Relaxed surfaces of SnO2 (P42/mnm)

Miller indices refer to the conventional cell with roughly a = 4.7 Å, c = 3.2 Å. A slab's termination, or an adsorbate's site, needn't be the most stable one. Unless it was free, the lattice is the bulk crystal's, which may come from another functional.

A (110) slab (12 O and 6 Sn atoms), relaxed in RPBE:
18
Lattice="3.2512 0 0 0 6.895 0 0 0 23.8371" pbc="T T F"
O 0 0 7.134
Sn 1.626 0 8.332
O 1.626 2.176 8.282
O 1.626 4.719 8.282
Sn 0 3.447 8.551
O 0 0 9.811
O 0 3.447 10.588
Sn 0 0 11.919
O 1.626 1.367 11.919
Sn 1.626 3.447 11.919
O 1.626 5.528 11.919
O 0 3.447 13.249
O 0 0 14.026
Sn 0 3.447 15.286
Sn 1.626 0 15.505
O 1.626 2.176 15.555
O 1.626 4.719 15.555
O 0 0 16.703

A (110) slab with OH added as an adsorbate (1 H, 25 O and 12 Sn atoms, net moment 0.8 μB), relaxed in RPBE with the first 22 atoms held:
38
Lattice="6.5024 0 0 0 6.895 0 0 0 23.8371" pbc="T T F"
O 0 0 5.884
O 3.251 0 5.884
O 1.626 2.176 7.032
O 4.877 2.176 7.032
O 1.626 4.719 7.032
O 4.877 4.719 7.032
Sn 1.626 0 7.082
Sn 4.877 0 7.082
Sn 0 3.447 7.301
Sn 3.251 3.447 7.301
O 0 0 8.561
O 3.251 0 8.561
O 0 3.447 9.338
O 3.251 3.447 9.338
Sn 0 0 10.669
Sn 3.251 0 10.669
O 1.626 1.367 10.669
O 4.877 1.367 10.669
Sn 1.626 3.447 10.669
Sn 4.877 3.447 10.669
O 1.626 5.528 10.669
O 4.877 5.528 10.669
O 3.252 3.469 11.949
O 0 3.45 12.04
O 3.251 6.862 12.764
O 6.502 6.876 12.755
Sn 3.25 3.465 13.974
O 1.692 2.136 14.139
O 4.81 2.136 14.15
Sn 0.001 3.423 14.241
O 1.659 4.753 14.23
O 4.843 4.752 14.23
Sn 1.62 6.894 14.176
Sn 4.881 6.892 14.175
O 6.501 0.097 15.413
O 3.251 0.015 15.451
O 0.018 3.307 16.281
H 6.466 2.359 16.517

A (110) slab with OH added as an adsorbate (1 H, 25 O and 12 Sn atoms), relaxed in RPBE with the first 22 atoms held:
38
Lattice="6.5024 0 0 0 6.895 0 0 0 23.8371" pbc="T T F"
O 0 0 5.884
O 3.251 0 5.884
O 1.626 2.176 7.032
O 4.877 2.176 7.032
O 1.626 4.719 7.032
O 4.877 4.719 7.032
Sn 1.626 0 7.082
Sn 4.877 0 7.082
Sn 0 3.447 7.301
Sn 3.251 3.447 7.301
O 0 0 8.561
O 3.251 0 8.561
O 0 3.447 9.338
O 3.251 3.447 9.338
Sn 0 0 10.669
Sn 3.251 0 10.669
O 1.626 1.367 10.669
O 4.877 1.367 10.669
Sn 1.626 3.447 10.669
Sn 4.877 3.447 10.669
O 1.626 5.528 10.669
O 4.877 5.528 10.669
O 0 3.443 12.007
O 3.253 3.441 12.028
O 3.254 0.004 12.776
O 6.499 0.008 12.915
Sn 0.002 3.445 14.043
Sn 3.253 3.439 14.085
Sn 1.686 6.885 14.213
Sn 4.816 6.887 14.228
O 1.607 4.748 14.324
O 4.902 4.749 14.339
O 1.6 2.14 14.362
O 4.906 2.139 14.365
O 3.246 6.887 15.496
O 0.007 0.1 15.672
O 6.495 5.945 16.713
H 0.339 6.471 17.46
